Relaxed structures from a DFT study of the etch step (*N)3Si(NH2) + HF(g) + H2O(g) → (*N)3SiF + H2O(g) + NH3(g) (HF replacing NH2, with H2O as the proton's relay) on β-Si3N4(10-10) with 4.5 NH2 and 4.5 NH per nm²

They can include metastable forms, forms that only their symmetry keeps from distorting, and reference structures, such as a clean host or a free molecule. Many lattices were held, and may come from another functional. Learned potentials proposed many of the starting structures, and made any amorphous part.

A slab (1 F, 33 H, 54 N, 1 O and 36 Si atoms), relaxed in r2SCAN+rVV10 with the first 48 atoms held:
125
Lattice="11.5584 0 0 -1.5723 11.451 0 0 0 25" pbc="T T F"
H 10.957 0.417 6
H 8.768 2.325 6
H 6.58 4.234 6
H 4.391 6.142 6
H 2.203 8.051 6
H 0.014 9.96 6
H 4.838 0.961 7.159
H 2.649 2.869 7.159
H 0.461 4.778 7.159
H 9.831 6.686 7.159
H 7.642 8.595 7.159
H 5.454 10.504 7.159
Si 10.872 0.317 7.477
Si 8.683 2.225 7.477
Si 6.495 4.134 7.477
Si 4.306 6.042 7.477
Si 2.118 7.951 7.477
Si -0.071 9.859 7.477
N 5.232 0.477 7.955
N 9.247 0.663 7.975
N 3.044 2.386 7.955
N 7.058 2.571 7.975
N 0.855 4.294 7.955
N 4.87 4.48 7.975
N 10.225 6.203 7.955
N 2.681 6.388 7.975
N 8.037 8.111 7.955
N 0.493 8.297 7.975
N 5.848 10.02 7.955
N 9.863 10.205 7.975
N 0.355 1.511 8.179
N 9.725 3.42 8.179
N 7.536 5.328 8.179
N 5.348 7.237 8.179
N 3.159 9.145 8.179
N 0.971 11.054 8.179
Si 1.998 1.187 8.629
Si -0.191 3.095 8.629
Si 9.18 5.003 8.629
Si 6.991 6.912 8.629
Si 4.803 8.82 8.629
Si 2.614 10.729 8.629
Si 6.138 1.516 8.997
Si 3.95 3.425 8.997
Si 1.761 5.333 8.997
Si -0.427 7.242 8.997
Si 8.943 9.15 8.997
Si 6.754 11.059 8.997
N 7.254 0.6 9.941
N 5.067 2.499 9.941
N 2.878 4.411 9.941
N 0.697 6.322 9.951
N 10.063 8.229 9.951
N 7.865 10.131 9.952
N 4.892 8.896 10.349
N 2.107 1.3 10.359
N -0.089 3.205 10.357
N 9.275 5.106 10.359
N 7.089 7.009 10.354
N 2.735 10.849 10.361
Si 3.226 0.364 11.309
Si 1.022 2.265 11.303
Si 10.395 4.178 11.309
Si 8.204 6.085 11.31
Si 6.017 7.986 11.304
Si 3.844 9.901 11.302
Si 7.368 0.724 11.668
Si 5.183 2.615 11.667
Si 2.986 4.532 11.662
Si 0.806 6.448 11.682
Si 10.173 8.356 11.682
Si 7.968 10.259 11.684
N 6.816 2.305 12.134
N 4.615 4.183 12.126
N 8.993 0.387 12.158
N 2.441 6.095 12.172
N 0.254 8.019 12.168
N 9.605 9.925 12.162
N 4.11 1.436 12.347
N 1.946 3.319 12.319
N -0.23 5.224 12.313
N 9.143 7.128 12.305
N 2.934 8.86 12.349
N 6.932 9.04 12.301
N 0.727 10.773 12.333
N 4.752 10.97 12.27
N 0.116 1.231 12.35
N 9.494 3.142 12.363
N 7.294 5.058 12.372
N 5.118 6.946 12.362
Si 10.053 1.565 12.847
Si 7.869 3.48 12.849
Si 5.656 5.368 12.821
Si 3.489 7.301 12.844
Si 1.312 9.224 12.841
Si -0.891 11.111 12.837
H 3.43 1.931 12.927
H 1.367 3.695 13.064
H -0.747 5.534 13.128
H 8.697 7.368 13.182
H 4.922 10.659 13.222
H 6.612 9.144 13.258
H 4.634 0.343 14.055
N 5.486 5.068 14.513
N -0.928 10.899 14.549
N 9.999 1.31 14.553
N 7.839 3.254 14.56
N 3.31 7.257 14.561
N 1.324 9.257 14.572
H 4.677 4.554 14.828
H 2.339 10.606 14.83
H 9.075 1.481 14.94
H 9.712 11.124 14.927
O 3.056 11.32 14.915
H 6.968 3.576 14.97
H 8.604 3.711 15.045
H 3.396 6.351 14.997
H 3.919 7.921 15.037
H 1.779 8.432 14.961
H 0.404 9.43 14.97
F 4.948 9.837 14.983
H 4.163 10.509 15.004
H 1.332 0.002 15.051
H 10.671 1.848 15.089
H 5.784 5.745 15.201

A slab (1 F, 33 H, 54 N, 1 O and 36 Si atoms), relaxed in r2SCAN+rVV10 with the first 48 atoms held:
125
Lattice="11.5584 0 0 -1.5723 11.451 0 0 0 25" pbc="T T F"
H 10.957 0.417 6
H 8.768 2.325 6
H 6.58 4.234 6
H 4.391 6.142 6
H 2.203 8.051 6
H 0.014 9.96 6
H 4.838 0.961 7.159
H 2.649 2.869 7.159
H 0.461 4.778 7.159
H 9.831 6.686 7.159
H 7.642 8.595 7.159
H 5.454 10.504 7.159
Si 10.872 0.317 7.477
Si 8.683 2.225 7.477
Si 6.495 4.134 7.477
Si 4.306 6.042 7.477
Si 2.118 7.951 7.477
Si -0.071 9.859 7.477
N 5.232 0.477 7.955
N 9.247 0.663 7.975
N 3.044 2.386 7.955
N 7.058 2.571 7.975
N 0.855 4.294 7.955
N 4.87 4.48 7.975
N 10.225 6.203 7.955
N 2.681 6.388 7.975
N 8.037 8.111 7.955
N 0.493 8.297 7.975
N 5.848 10.02 7.955
N 9.863 10.205 7.975
N 0.355 1.511 8.179
N 9.725 3.42 8.179
N 7.536 5.328 8.179
N 5.348 7.237 8.179
N 3.159 9.145 8.179
N 0.971 11.054 8.179
Si 1.998 1.187 8.629
Si -0.191 3.095 8.629
Si 9.18 5.003 8.629
Si 6.991 6.912 8.629
Si 4.803 8.82 8.629
Si 2.614 10.729 8.629
Si 6.138 1.516 8.997
Si 3.95 3.425 8.997
Si 1.761 5.333 8.997
Si -0.427 7.242 8.997
Si 8.943 9.15 8.997
Si 6.754 11.059 8.997
N 7.253 0.6 9.943
N 5.065 2.499 9.941
N 2.877 4.411 9.944
N 0.697 6.325 9.955
N 10.068 8.23 9.954
N 7.866 10.13 9.956
N 4.903 8.902 10.341
N 2.102 1.303 10.355
N -0.095 3.199 10.358
N 9.273 5.101 10.36
N 7.094 7.01 10.353
N 2.739 10.86 10.354
Si 3.233 0.379 11.295
Si 1.017 2.261 11.304
Si 10.383 4.164 11.311
Si 8.194 6.073 11.31
Si 6.02 7.987 11.303
Si 3.86 9.915 11.287
Si 7.354 0.708 11.68
Si 5.18 2.612 11.668
Si 2.981 4.522 11.669
Si 0.798 6.424 11.686
Si 10.146 8.339 11.686
Si 7.945 10.242 11.695
N 6.809 2.296 12.134
N 4.606 4.173 12.137
N 8.984 0.375 12.163
N 2.429 6.083 12.186
N 0.232 7.997 12.19
N 9.591 9.908 12.171
N 4.108 1.434 12.335
N 1.932 3.315 12.321
N -0.248 5.216 12.318
N 5.103 6.927 12.325
N 9.125 7.115 12.321
N 2.915 8.841 12.272
N 6.921 9.024 12.323
N 0.72 10.768 12.297
N 4.749 10.955 12.285
N 0.112 1.22 12.351
N 9.487 3.129 12.367
N 7.283 5.043 12.365
Si 1.313 9.219 12.712
Si 10.044 1.549 12.849
Si 5.648 5.365 12.817
Si 3.492 7.301 12.821
Si -0.901 11.098 12.818
Si 7.859 3.467 12.851
H 3.466 1.887 12.983
H 1.352 3.693 13.064
H 10.769 5.548 13.11
H 8.598 7.431 13.128
H 6.487 9.186 13.241
H 4.954 10.545 13.215
H 4.78 0.248 14.113
N 5.472 5.107 14.512
N 3.328 7.36 14.545
N 1.356 9.229 14.522
N -0.876 10.86 14.539
N 10.014 1.278 14.552
N 7.831 3.236 14.558
F 5.089 9.538 14.567
H 1.843 8.363 14.844
H 2.006 10.04 14.78
H 4.684 4.577 14.851
H 4.013 8.065 14.873
H 0.422 9.414 14.908
H 3.968 10.591 14.904
H 9.755 11.019 14.93
O 3.161 11.193 14.943
H 1.326 0.049 15.017
H 9.087 1.394 14.951
H 6.955 3.526 14.979
H 3.49 6.485 15.023
H 10.664 1.837 15.094
H 8.587 3.697 15.052
H 5.79 5.786 15.189

A slab (1 F, 33 H, 54 N, 1 O and 36 Si atoms), relaxed in r2SCAN+rVV10 with the first 48 atoms held:
125
Lattice="11.5584 0 0 -1.5723 11.451 0 0 0 25" pbc="T T F"
H 10.957 0.417 6
H 8.768 2.325 6
H 6.58 4.234 6
H 4.391 6.142 6
H 2.203 8.051 6
H 0.014 9.96 6
H 4.838 0.961 7.159
H 2.649 2.869 7.159
H 0.461 4.778 7.159
H 9.831 6.686 7.159
H 7.642 8.595 7.159
H 5.454 10.504 7.159
Si 10.872 0.317 7.477
Si 8.683 2.225 7.477
Si 6.495 4.134 7.477
Si 4.306 6.042 7.477
Si 2.118 7.951 7.477
Si -0.071 9.859 7.477
N 5.232 0.477 7.955
N 9.247 0.663 7.975
N 3.044 2.386 7.955
N 7.058 2.571 7.975
N 0.855 4.294 7.955
N 4.87 4.48 7.975
N 10.225 6.203 7.955
N 2.681 6.388 7.975
N 8.037 8.111 7.955
N 0.493 8.297 7.975
N 5.848 10.02 7.955
N 9.863 10.205 7.975
N 0.355 1.511 8.179
N 9.725 3.42 8.179
N 7.536 5.328 8.179
N 5.348 7.237 8.179
N 3.159 9.145 8.179
N 0.971 11.054 8.179
Si 1.998 1.187 8.629
Si -0.191 3.095 8.629
Si 9.18 5.003 8.629
Si 6.991 6.912 8.629
Si 4.803 8.82 8.629
Si 2.614 10.729 8.629
Si 6.138 1.516 8.997
Si 3.95 3.425 8.997
Si 1.761 5.333 8.997
Si -0.427 7.242 8.997
Si 8.943 9.15 8.997
Si 6.754 11.059 8.997
N 7.25 0.592 9.949
N 2.875 4.418 9.947
N 7.874 10.132 9.942
N 5.063 2.502 9.953
N 0.691 6.328 9.953
N 10.067 8.233 9.952
N 4.915 8.921 10.348
N 2.713 10.821 10.345
N 2.106 1.29 10.352
N -0.077 3.193 10.356
N 9.292 5.108 10.36
N 7.099 7.018 10.355
Si 3.241 0.386 11.292
Si 1.04 2.277 11.31
Si 10.41 4.177 11.311
Si 8.22 6.094 11.308
Si 6.036 8.005 11.305
Si 3.859 9.923 11.285
Si 7.364 0.719 11.683
Si 5.189 2.618 11.688
Si 2.998 4.533 11.675
Si 0.813 6.443 11.682
Si 10.174 8.363 11.68
Si 7.984 10.263 11.668
N 9.008 0.386 12.114
N 4.635 4.199 12.144
N 6.833 2.304 12.175
N 2.45 6.111 12.163
N 0.26 8.027 12.181
N 9.623 9.939 12.157
N 4.145 1.417 12.31
N 1.955 3.331 12.303
N -0.227 5.239 12.283
N 9.135 7.158 12.286
N 2.939 8.869 12.313
N 6.95 9.055 12.308
N 0.739 10.792 12.322
N 4.76 10.956 12.294
N 0.134 1.248 12.383
N 9.511 3.136 12.368
N 7.302 5.069 12.365
N 5.122 6.974 12.363
Si 1.328 9.245 12.735
Si 10.047 1.553 12.834
Si 7.883 3.511 12.848
Si 5.661 5.402 12.828
Si 3.489 7.317 12.822
Si -0.879 11.124 12.827
H 6.458 9.345 13.145
H 4.326 1.024 13.239
H 2.26 2.92 13.175
H 8.806 7.278 13.234
H 4.385 11.056 13.24
H -0.134 4.991 13.257
N 9.855 1.241 14.514
N 5.407 5.285 14.537
N 1.378 9.292 14.541
N 7.771 3.487 14.587
N 3.276 7.296 14.55
N -0.877 10.892 14.554
H 2.097 10.094 14.736
F 3.081 11.174 14.66
H 8.975 0.85 14.852
H 5.586 4.369 14.934
H 3.558 6.397 14.936
H 1.758 8.407 14.907
H 0.455 9.558 14.91
H 9.746 11.017 14.933
H 1.297 0.11 15.029
H 8.481 2.904 15.016
H 7.82 4.41 15
H 3.845 8.005 15.01
H 5.872 5.981 15.11
H 6.109 0.31 15.202
H 6.836 1.673 15.159
H 10.365 1.737 15.23
O 6.992 0.732 15.331

A slab (1 F, 33 H, 54 N, 1 O and 36 Si atoms), relaxed in r2SCAN+rVV10 with the first 48 atoms held:
125
Lattice="11.5584 0 0 -1.5723 11.451 0 0 0 25" pbc="T T F"
H 10.957 0.417 6
H 8.768 2.325 6
H 6.58 4.234 6
H 4.391 6.142 6
H 2.203 8.051 6
H 0.014 9.96 6
H 4.838 0.961 7.159
H 2.649 2.869 7.159
H 0.461 4.778 7.159
H 9.831 6.686 7.159
H 7.642 8.595 7.159
H 5.454 10.504 7.159
Si 10.872 0.317 7.477
Si 8.683 2.225 7.477
Si 6.495 4.134 7.477
Si 4.306 6.042 7.477
Si 2.118 7.951 7.477
Si -0.071 9.859 7.477
N 5.232 0.477 7.955
N 9.247 0.663 7.975
N 3.044 2.386 7.955
N 7.058 2.571 7.975
N 0.855 4.294 7.955
N 4.87 4.48 7.975
N 10.225 6.203 7.955
N 2.681 6.388 7.975
N 8.037 8.111 7.955
N 0.493 8.297 7.975
N 5.848 10.02 7.955
N 9.863 10.205 7.975
N 0.355 1.511 8.179
N 9.725 3.42 8.179
N 7.536 5.328 8.179
N 5.348 7.237 8.179
N 3.159 9.145 8.179
N 0.971 11.054 8.179
Si 1.998 1.187 8.629
Si -0.191 3.095 8.629
Si 9.18 5.003 8.629
Si 6.991 6.912 8.629
Si 4.803 8.82 8.629
Si 2.614 10.729 8.629
Si 6.138 1.516 8.997
Si 3.95 3.425 8.997
Si 1.761 5.333 8.997
Si -0.427 7.242 8.997
Si 8.943 9.15 8.997
Si 6.754 11.059 8.997
N 7.249 0.584 9.942
N 5.067 2.502 9.929
N 2.878 4.406 9.944
N 0.696 6.32 9.945
N 10.066 8.235 9.946
N 7.872 10.137 9.953
N 2.093 1.295 10.362
N -0.102 3.207 10.361
N 9.27 5.112 10.363
N 7.086 7.013 10.363
N 4.896 8.914 10.352
N 2.716 10.845 10.356
Si 3.205 0.345 11.312
Si 1.011 2.267 11.301
Si 10.389 4.187 11.315
Si 8.208 6.093 11.322
Si 6.005 7.986 11.307
Si 3.813 9.885 11.301
Si 5.172 2.617 11.645
Si 7.349 0.702 11.666
Si 2.984 4.527 11.669
Si 0.81 6.481 11.675
Si 10.213 8.362 11.676
Si 7.968 10.254 11.683
N 6.8 2.281 12.105
N 4.623 4.181 12.131
N 0.291 8.059 12.149
N 8.978 0.378 12.168
N 2.435 6.078 12.17
N 9.594 9.917 12.181
N 0.093 1.236 12.346
N 4.09 1.449 12.329
N 1.938 3.313 12.32
N -0.242 5.251 12.311
N 9.144 7.149 12.322
N 2.902 8.82 12.295
N 6.933 9.031 12.316
N 0.69 10.761 12.322
N 4.727 10.952 12.283
N 9.468 3.155 12.375
N 7.294 5.059 12.393
N 5.102 6.951 12.367
Si 10.032 1.574 12.842
Si 7.823 3.463 12.835
Si 5.643 5.382 12.838
Si 3.462 7.301 12.826
Si -0.903 11.119 12.811
H 3.38 1.973 12.852
Si 1.386 9.308 13.021
H 1.371 3.691 13.074
H 10.736 5.606 13.065
H 8.557 7.544 13.051
H 6.434 9.321 13.149
H 4.431 11.053 13.249
H 4.914 1.157 13.964
F 2.231 10.23 14.25
N 7.607 3.145 14.507
N 5.337 5.265 14.539
N 3.214 7.346 14.543
H 0.104 7.732 14.456
N 10.016 1.343 14.563
N 0.583 8.609 14.626
N -0.879 10.944 14.556
O 5.346 1.1 14.849
H 6.872 2.51 14.804
H 9.103 1.579 14.945
H 5.41 4.324 14.907
H -0.104 9.364 14.886
H 1.409 0.087 14.97
H 10.692 1.937 15.036
H 3.58 6.515 15.001
H 3.64 8.166 14.968
H 9.781 11.22 14.955
H 5.889 5.88 15.127
H 4.906 0.332 15.231
H 7.903 3.777 15.235
H 1.302 8.478 15.332

A slab (1 F, 33 H, 54 N, 1 O and 36 Si atoms), relaxed in r2SCAN+rVV10 with the first 48 atoms held:
125
Lattice="11.5584 0 0 -1.5723 11.451 0 0 0 25" pbc="T T F"
H 10.957 0.417 6
H 8.768 2.325 6
H 6.58 4.234 6
H 4.391 6.142 6
H 2.203 8.051 6
H 0.014 9.96 6
H 4.838 0.961 7.159
H 2.649 2.869 7.159
H 0.461 4.778 7.159
H 9.831 6.686 7.159
H 7.642 8.595 7.159
H 5.454 10.504 7.159
Si 10.872 0.317 7.477
Si 8.683 2.225 7.477
Si 6.495 4.134 7.477
Si 4.306 6.042 7.477
Si 2.118 7.951 7.477
Si -0.071 9.859 7.477
N 5.232 0.477 7.955
N 9.247 0.663 7.975
N 3.044 2.386 7.955
N 7.058 2.571 7.975
N 0.855 4.294 7.955
N 4.87 4.48 7.975
N 10.225 6.203 7.955
N 2.681 6.388 7.975
N 8.037 8.111 7.955
N 0.493 8.297 7.975
N 5.848 10.02 7.955
N 9.863 10.205 7.975
N 0.355 1.511 8.179
N 9.725 3.42 8.179
N 7.536 5.328 8.179
N 5.348 7.237 8.179
N 3.159 9.145 8.179
N 0.971 11.054 8.179
Si 1.998 1.187 8.629
Si -0.191 3.095 8.629
Si 9.18 5.003 8.629
Si 6.991 6.912 8.629
Si 4.803 8.82 8.629
Si 2.614 10.729 8.629
Si 6.138 1.516 8.997
Si 3.95 3.425 8.997
Si 1.761 5.333 8.997
Si -0.427 7.242 8.997
Si 8.943 9.15 8.997
Si 6.754 11.059 8.997
N 7.249 0.583 9.942
N 5.068 2.503 9.93
N 2.879 4.409 9.945
N 0.698 6.322 9.946
N 10.065 8.233 9.945
N 7.869 10.135 9.951
N 2.098 1.3 10.359
N -0.1 3.205 10.361
N 9.272 5.11 10.363
N 7.088 7.011 10.364
N 4.892 8.909 10.356
N 2.72 10.842 10.356
Si 3.206 0.346 11.306
Si 1.011 2.262 11.302
Si 10.392 4.184 11.316
Si 8.213 6.091 11.322
Si 6.01 7.986 11.306
Si 3.812 9.883 11.306
Si 5.172 2.617 11.646
Si 7.35 0.702 11.666
Si 2.982 4.526 11.67
Si 0.807 6.485 11.675
Si 10.209 8.365 11.675
Si 7.968 10.257 11.681
N 6.8 2.281 12.106
N 4.621 4.181 12.133
N 0.289 8.063 12.148
N 8.978 0.38 12.165
N 2.434 6.082 12.176
N 9.591 9.918 12.173
N 0.098 1.228 12.345
N 4.09 1.448 12.328
N 1.937 3.312 12.32
N -0.24 5.252 12.309
N 9.144 7.15 12.324
N 2.904 8.822 12.317
N 6.933 9.033 12.315
N 0.688 10.76 12.3
N 4.727 10.952 12.286
N 9.475 3.151 12.377
N 7.3 5.054 12.392
N 5.11 6.947 12.369
Si 10.04 1.568 12.846
Si 7.83 3.457 12.836
Si 5.651 5.375 12.835
Si 3.473 7.298 12.819
Si -0.899 11.107 12.82
H 3.378 1.97 12.85
H 8.548 7.554 13.042
Si 1.374 9.32 13.019
H 1.374 3.682 13.079
H 10.751 5.592 13.079
H 6.431 9.327 13.145
H 4.424 11.063 13.248
H 4.905 1.166 13.964
F 2.204 10.251 14.25
N 7.625 3.131 14.508
N 5.358 5.247 14.541
H -0.084 7.902 14.454
N -0.832 10.885 14.54
N 10.033 1.323 14.561
N 3.269 7.303 14.559
N 0.746 8.457 14.626
H 6.879 2.51 14.808
O 5.329 1.118 14.854
H 5.382 4.295 14.887
H 1.56 7.847 14.887
H 9.137 1.586 14.963
H 10.751 1.86 15.039
H 3.686 6.465 14.964
H 3.726 8.111 14.978
H 9.845 11.115 14.991
H -0.097 11.444 14.966
H 5.965 5.807 15.129
H 4.887 0.352 15.238
H 7.944 3.749 15.237
H 0.548 9.161 15.331

A slab (1 F, 33 H, 54 N, 1 O and 36 Si atoms), relaxed in r2SCAN+rVV10 with the first 48 atoms held:
125
Lattice="11.5584 0 0 -1.5723 11.451 0 0 0 25" pbc="T T F"
H 10.957 0.417 6
H 8.768 2.325 6
H 6.58 4.234 6
H 4.391 6.142 6
H 2.203 8.051 6
H 0.014 9.96 6
H 4.838 0.961 7.159
H 2.649 2.869 7.159
H 0.461 4.778 7.159
H 9.831 6.686 7.159
H 7.642 8.595 7.159
H 5.454 10.504 7.159
Si 10.872 0.317 7.477
Si 8.683 2.225 7.477
Si 6.495 4.134 7.477
Si 4.306 6.042 7.477
Si 2.118 7.951 7.477
Si -0.071 9.859 7.477
N 5.232 0.477 7.955
N 9.247 0.663 7.975
N 3.044 2.386 7.955
N 7.058 2.571 7.975
N 0.855 4.294 7.955
N 4.87 4.48 7.975
N 10.225 6.203 7.955
N 2.681 6.388 7.975
N 8.037 8.111 7.955
N 0.493 8.297 7.975
N 5.848 10.02 7.955
N 9.863 10.205 7.975
N 0.355 1.511 8.179
N 9.725 3.42 8.179
N 7.536 5.328 8.179
N 5.348 7.237 8.179
N 3.159 9.145 8.179
N 0.971 11.054 8.179
Si 1.998 1.187 8.629
Si -0.191 3.095 8.629
Si 9.18 5.003 8.629
Si 6.991 6.912 8.629
Si 4.803 8.82 8.629
Si 2.614 10.729 8.629
Si 6.138 1.516 8.997
Si 3.95 3.425 8.997
Si 1.761 5.333 8.997
Si -0.427 7.242 8.997
Si 8.943 9.15 8.997
Si 6.754 11.059 8.997
N 7.25 0.588 9.938
N 5.07 2.505 9.931
N 2.88 4.411 9.943
N 0.692 6.324 9.948
N 10.059 8.234 9.952
N 7.871 10.14 9.95
N 2.113 1.305 10.36
N -0.099 3.192 10.358
N 9.269 5.087 10.357
N 7.092 6.999 10.362
N 4.911 8.914 10.356
N 2.738 10.848 10.359
Si 3.245 0.382 11.304
Si 1.028 2.279 11.305
Si 10.398 4.184 11.321
Si 8.219 6.086 11.318
Si 6.037 8.002 11.317
Si 3.865 9.922 11.305
Si 5.201 2.646 11.645
Si 7.387 0.736 11.656
Si 3.009 4.559 11.662
Si 0.815 6.443 11.676
Si 10.178 8.376 11.681
Si 8.003 10.288 11.679
N 9.017 0.419 12.14
N 6.831 2.314 12.089
N 4.651 4.216 12.123
N 2.468 6.127 12.14
N 0.264 8.027 12.163
N 9.641 9.96 12.163
N 4.12 1.474 12.338
N 1.981 3.326 12.304
N -0.213 5.229 12.287
N 9.149 7.153 12.285
N 6.952 9.08 12.278
N 0.753 10.787 12.331
N 4.75 11.006 12.274
N 0.135 1.255 12.373
N 9.501 3.169 12.408
N 7.33 5.072 12.423
N 5.137 6.982 12.406
N 2.948 8.891 12.362
H 3.394 2.01 12.83
Si 1.321 9.236 12.755
Si 10.07 1.587 12.862
Si 7.856 3.472 12.854
Si 5.677 5.402 12.853
Si 3.492 7.326 12.872
Si -0.855 11.151 12.879
H 1.51 3.589 13.162
H -0.378 5.289 13.292
H 9.214 6.924 13.267
H 6.903 8.951 13.279
H 4.642 10.951 13.28
H 4.927 1.084 13.928
F 1.234 9.163 14.371
N 7.63 3.121 14.516
N 10.047 1.318 14.567
N 5.378 5.26 14.556
N 3.228 7.262 14.571
N -0.779 11.1 14.588
O 5.378 1.031 14.81
H 6.87 2.51 14.801
H 5.424 4.308 14.897
H 9.154 1.578 14.976
H 1.118 6.528 14.989
H 3.765 6.537 15.036
H -0.178 10.412 15.014
H 10.785 1.802 15.067
H 5.979 5.829 15.143
H 3.247 8.133 15.08
H 9.9 11.211 15.076
N 0.134 6.302 15.168
H -0.328 7.205 15.217
H 7.98 3.702 15.262
H 4.677 0.788 15.423
H 0.096 5.913 16.105

A slab (1 F, 33 H, 54 N, 1 O and 36 Si atoms), relaxed in r2SCAN+rVV10 with the first 48 atoms held:
125
Lattice="11.5584 0 0 -1.5723 11.451 0 0 0 25" pbc="T T F"
H 10.957 0.417 6
H 8.768 2.325 6
H 6.58 4.234 6
H 4.391 6.142 6
H 2.203 8.051 6
H 0.014 9.96 6
H 4.838 0.961 7.159
H 2.649 2.869 7.159
H 0.461 4.778 7.159
H 9.831 6.686 7.159
H 7.642 8.595 7.159
H 5.454 10.504 7.159
Si 10.872 0.317 7.477
Si 8.683 2.225 7.477
Si 6.495 4.134 7.477
Si 4.306 6.042 7.477
Si 2.118 7.951 7.477
Si -0.071 9.859 7.477
N 5.232 0.477 7.955
N 9.247 0.663 7.975
N 3.044 2.386 7.955
N 7.058 2.571 7.975
N 0.855 4.294 7.955
N 4.87 4.48 7.975
N 10.225 6.203 7.955
N 2.681 6.388 7.975
N 8.037 8.111 7.955
N 0.493 8.297 7.975
N 5.848 10.02 7.955
N 9.863 10.205 7.975
N 0.355 1.511 8.179
N 9.725 3.42 8.179
N 7.536 5.328 8.179
N 5.348 7.237 8.179
N 3.159 9.145 8.179
N 0.971 11.054 8.179
Si 1.998 1.187 8.629
Si -0.191 3.095 8.629
Si 9.18 5.003 8.629
Si 6.991 6.912 8.629
Si 4.803 8.82 8.629
Si 2.614 10.729 8.629
Si 6.138 1.516 8.997
Si 3.95 3.425 8.997
Si 1.761 5.333 8.997
Si -0.427 7.242 8.997
Si 8.943 9.15 8.997
Si 6.754 11.059 8.997
N 7.251 0.599 9.947
N 5.063 2.51 9.948
N 2.876 4.417 9.943
N 0.69 6.327 9.931
N 10.053 8.229 9.942
N 7.867 10.139 9.952
N 2.126 1.267 10.359
N -0.057 3.193 10.362
N 9.318 5.109 10.358
N 7.095 6.986 10.351
N 4.916 8.896 10.359
N 2.734 10.804 10.361
Si 3.242 0.344 11.313
Si 1.052 2.254 11.303
Si 10.419 4.179 11.315
Si 8.226 6.076 11.304
Si 6.037 7.975 11.308
Si 3.853 9.885 11.315
Si 0.813 6.457 11.646
Si 7.373 0.727 11.676
Si 5.187 2.639 11.676
Si 3.007 4.545 11.666
Si 10.17 8.356 11.667
Si 7.986 10.264 11.681
N 2.441 6.119 12.125
N 0.259 8.03 12.101
N 9.005 0.39 12.155
N 6.817 2.302 12.153
N 4.631 4.214 12.159
N 9.623 9.929 12.167
N 4.133 1.43 12.308
N 9.523 3.124 12.348
N 1.953 3.335 12.311
N -0.179 5.213 12.34
N 9.151 7.133 12.273
N 6.941 9.051 12.296
N 4.748 10.97 12.303
N 0.157 1.216 12.359
N 7.333 5.033 12.353
N 5.146 6.947 12.384
N 2.964 8.849 12.397
N 0.776 10.756 12.383
Si 10.086 1.557 12.846
Si 7.9 3.467 12.847
H 0.453 4.579 12.842
Si 3.515 7.265 12.847
Si 1.325 9.174 12.841
Si -0.857 11.098 12.848
Si 5.717 5.373 12.866
H 4.495 0.987 13.144
H 2.364 2.857 13.106
H 7.131 8.726 13.237
H 5.059 10.565 13.177
H 8.969 7.086 13.271
H -0.517 6.032 13.968
N 3.426 6.957 14.541
N 10.049 1.318 14.555
N 7.869 3.213 14.554
N 5.722 5.138 14.57
N 1.155 8.876 14.55
N -0.891 10.875 14.566
H 0.035 7.245 14.801
H 9.147 1.597 14.939
H 6.949 3.425 14.935
O -0.526 6.44 14.873
H 2.496 6.946 14.941
H 0.345 9.403 14.898
H 9.739 11.043 14.947
H 4.841 5.385 15.006
H 6.486 5.611 15.045
H 1.322 0.039 15.06
H 10.766 1.836 15.054
H 8.533 3.801 15.051
H 9.627 6.656 15.144
H 4.048 7.484 15.143
H 1.963 9.121 15.111
F 8.632 6.744 15.185
